Relaxed surfaces of V8Ga (I4/mmm)

Miller indices refer to the conventional cell with roughly a = 8.9 Å, c = 3.1 Å. A slab's termination, or an adsorbate's site, needn't be the most stable one. Unless it was free, the lattice is the bulk crystal's, which may come from another functional.

A (110) slab (4 Ga and 32 V atoms), relaxed in r2SCAN with the first 12 atoms held:
36
Lattice="6.1183 0 0 1.5532 6.3139 0 0 0 25.0769" pbc="T T F"
V 1.541 6.266 11.445
V 4.6 6.266 11.445
V 1.526 2.079 11.467
V 4.585 2.079 11.467
V 3.059 4.152 11.483
V 6.118 4.152 11.483
V 3.047 2.076 13.593
V 6.106 2.076 13.593
V 1.518 4.089 13.597
V 4.577 4.089 13.597
Ga 3.059 6.239 13.595
Ga 6.118 6.239 13.595
V 1.583 2.112 7.323
V 4.642 2.112 7.323
V 3.057 4.173 7.325
V 6.116 4.173 7.325
Ga 1.562 6.299 7.325
Ga 4.621 6.299 7.325
V 3.062 2.086 9.358
V 6.121 2.086 9.358
V 1.541 4.164 9.364
V 4.6 4.164 9.364
V 3.081 6.286 9.486
V 6.14 6.286 9.486
V 1.511 2.011 15.655
V 4.57 2.011 15.655
V 3.033 4.126 15.68
V 6.092 4.126 15.68
V 4.584 6.225 15.765
V 7.643 6.225 15.765
V 2.999 2.028 17.645
V 6.058 2.028 17.645
V 1.537 4.096 17.687
V 4.597 4.096 17.687
V 3.033 6.261 17.761
V 6.092 6.261 17.761

A (100) slab (6 Ga and 48 V atoms), relaxed in r2SCAN with the first 18 atoms held:
54
Lattice="6.1183 0 0 0 8.8762 0 0 0 26.569" pbc="T T F"
V 1.506 1.469 11.771
V 4.565 1.469 11.771
Ga 1.506 4.438 11.771
Ga 4.565 4.438 11.771
V 1.506 7.407 11.771
V 4.565 7.407 11.771
V 3.032 0 13.235
V 6.091 0 13.235
V 3.024 2.928 13.302
V 6.083 2.928 13.302
V 3.024 5.949 13.302
V 6.083 5.949 13.302
V 1.494 1.511 14.731
V 4.553 1.511 14.731
V 1.494 7.366 14.731
V 4.553 7.366 14.731
V 1.486 4.438 14.798
V 4.545 4.438 14.798
Ga 3.036 0 7.378
Ga 6.095 0 7.378
V 3.036 2.968 7.408
V 6.095 2.968 7.408
V 3.036 5.909 7.408
V 6.095 5.909 7.408
V 1.508 4.438 8.744
V 4.567 4.438 8.744
V 1.507 1.518 8.795
V 4.566 1.518 8.795
V 1.507 7.358 8.795
V 4.566 7.358 8.795
V 3.036 2.928 10.218
V 6.095 2.928 10.218
V 3.036 5.949 10.218
V 6.095 5.949 10.218
V 3.042 0 10.304
V 6.101 0 10.304
Ga 3.019 0 16.245
Ga 6.078 0 16.245
V 3.011 2.93 16.245
V 6.07 2.93 16.245
V 3.011 5.946 16.245
V 6.07 5.946 16.245
V 1.47 4.438 17.738
V 4.529 4.438 17.738
V 1.486 1.485 17.787
V 4.545 1.485 17.787
V 1.486 7.391 17.787
V 4.546 7.391 17.787
V 3.005 0 18.986
V 6.065 0 18.986
V 2.994 3.008 19.198
V 6.053 3.008 19.198
V 2.994 5.868 19.198
V 6.053 5.868 19.198

A (301) slab (6 Ga and 48 V atoms, net moment 4.5 μB), relaxed in r2SCAN:
54
Lattice="7.7914 0 0 2.7353 7.2954 0 0 0 25.3402" pbc="T T F"
Ga 8.671 6.022 7.142
V 7.707 3.587 7.337
V 6.073 5.995 7.332
V 1.868 1.245 7.364
V 6.901 1.208 7.414
V 5.157 3.578 7.438
V 2.58 3.702 7.403
V 3.522 6.118 7.373
V 4.345 1.164 7.457
V 8.703 2.47 9.368
V 5.368 7.281 9.389
V 7.905 7.288 9.441
V 3.517 2.435 9.479
V 6.083 2.426 9.481
V 6.979 4.843 9.454
V 9.569 4.842 9.457
V 4.39 4.876 9.476
Ga 10.52 7.285 9.57
Ga 1.761 1.236 11.564
V 4.398 1.228 11.577
V 2.691 3.696 11.593
V 5.315 3.69 11.578
V 7.887 3.69 11.6
V 6.23 6.084 11.586
V 8.793 6.106 11.602
V 6.926 1.281 11.655
V 3.629 6.04 11.657
V 2.686 0.031 13.747
V 5.282 0.037 13.74
V 6.243 2.446 13.686
V 7.11 4.916 13.738
V 4.484 4.982 13.683
V 0.062 0.037 13.762
V 0.979 2.499 13.763
Ga 3.616 2.491 13.776
V 1.883 4.938 13.754
Ga 5.384 3.738 15.77
V 1.86 1.292 15.861
V 7.086 1.301 15.859
V 7.998 3.735 15.899
V 3.723 6.147 15.864
V 6.335 6.18 15.883
V 8.925 6.179 15.887
V 4.466 1.257 15.972
V 2.745 3.741 15.952
V 2.797 0.025 17.937
V 0.221 0.149 17.902
V 6.268 2.519 17.926
V 1.032 2.563 17.883
V 5.461 0.139 18.004
V 3.51 2.482 17.976
V 4.591 4.904 17.967
V 2.04 5.028 18.008
Ga 7.233 5 18.199

A (101) slab (4 Ga and 32 V atoms, net moment 1.2 μB), relaxed in r2SCAN:
36
Lattice="6.5021 0 0 0.4435 6.487 0 0 0 25.1745" pbc="T T F"
V 6.31 1.834 7.424
V 4.196 3.92 7.417
V 2.292 6.189 7.396
Ga 6.227 5.78 8.011
V 3.77 1.511 8.294
V 1.716 3.653 8.264
V 5.803 3.42 9.221
V 3.828 5.568 9.196
V 1.361 1.258 9.28
V 5.442 1.018 10.134
V 1.406 5.32 10.124
V 3.406 3.173 10.186
V 3.022 0.792 11.142
V 1.003 2.972 11.156
Ga 5.494 5.117 11.201
V 0.629 0.587 12.115
V 5.102 2.646 12.085
V 2.995 4.913 12.074
V 4.692 0.428 13.089
V 2.663 2.487 13.059
V 0.741 4.649 13.101
V 2.289 0.103 14.018
V 0.27 2.283 14.033
Ga 4.743 4.445 13.973
V 4.352 2.056 15.04
V 6.832 6.388 14.988
V 2.329 4.241 15.051
V 1.93 1.816 15.894
V 6.409 3.994 15.979
V 4.434 6.141 15.954
V 6.024 1.563 16.88
V 2.019 5.908 16.91
Ga 4.01 3.781 17.163
V 3.484 1.24 17.751
V 1.443 3.372 17.778
V 6.042 5.642 17.758

A (110) slab (8 Ga and 64 V atoms), relaxed in r2SCAN:
72
Lattice="6.1183 0 0 -3.012 12.6277 0 0 0 27.1901" pbc="T T F"
V -1.509 10.348 7.395
V 1.55 10.348 7.395
Ga 0.024 12.493 7.411
Ga 3.083 12.493 7.411
V 0.052 8.206 7.534
V 3.111 8.206 7.534
V -0.018 6.193 9.379
V 3.041 6.193 9.379
V 0.023 10.462 9.412
V 3.082 10.462 9.412
V -0.03 2.043 9.452
V 3.029 2.043 9.452
V 1.552 4.121 9.482
V 4.611 4.121 9.482
V -1.499 8.388 9.45
V 1.56 8.388 9.45
V -1.505 12.607 9.473
V 1.554 12.607 9.473
V 1.515 6.226 11.402
V 4.574 6.226 11.402
V 0.024 12.601 11.447
V 3.083 12.601 11.447
V 1.511 2.091 11.531
V 4.57 2.091 11.531
V -0.022 4.155 11.5
V 3.037 4.155 11.5
V 0 8.359 11.523
V 3.059 8.359 11.523
V -1.508 10.454 11.501
V 1.551 10.454 11.501
V -0.029 2.099 13.623
V 3.03 2.099 13.623
V 1.513 4.129 13.615
V 4.572 4.129 13.615
Ga -0.008 6.272 13.568
Ga 3.051 6.272 13.568
V -1.535 8.412 13.564
V 1.524 8.412 13.564
V 0.008 10.443 13.576
V 3.067 10.443 13.576
Ga -1.514 12.586 13.623
Ga 1.546 12.586 13.623
V 1.506 2.046 15.665
V 4.565 2.046 15.665
V -0.002 4.143 15.686
V 3.057 4.143 15.686
V 1.528 6.289 15.741
V 4.587 6.289 15.741
V 0 8.402 15.657
V 3.059 8.402 15.657
V -1.531 10.466 15.692
V 1.528 10.466 15.692
V 0.009 12.539 15.79
V 3.068 12.539 15.79
V 0.009 2.077 17.737
V 3.068 2.077 17.737
V 0.001 6.299 17.715
V 3.06 6.299 17.715
V -1.548 8.35 17.735
V 1.511 8.35 17.735
V 0.042 10.43 17.713
V 3.101 10.43 17.713
V 1.532 4.151 17.774
V 4.591 4.151 17.774
V -1.534 12.517 17.813
V 1.525 12.517 17.813
V 1.561 1.897 19.657
V 4.621 1.897 19.657
V -0.005 4.034 19.791
V 3.054 4.034 19.791
Ga 1.528 6.177 19.778
Ga 4.587 6.177 19.778
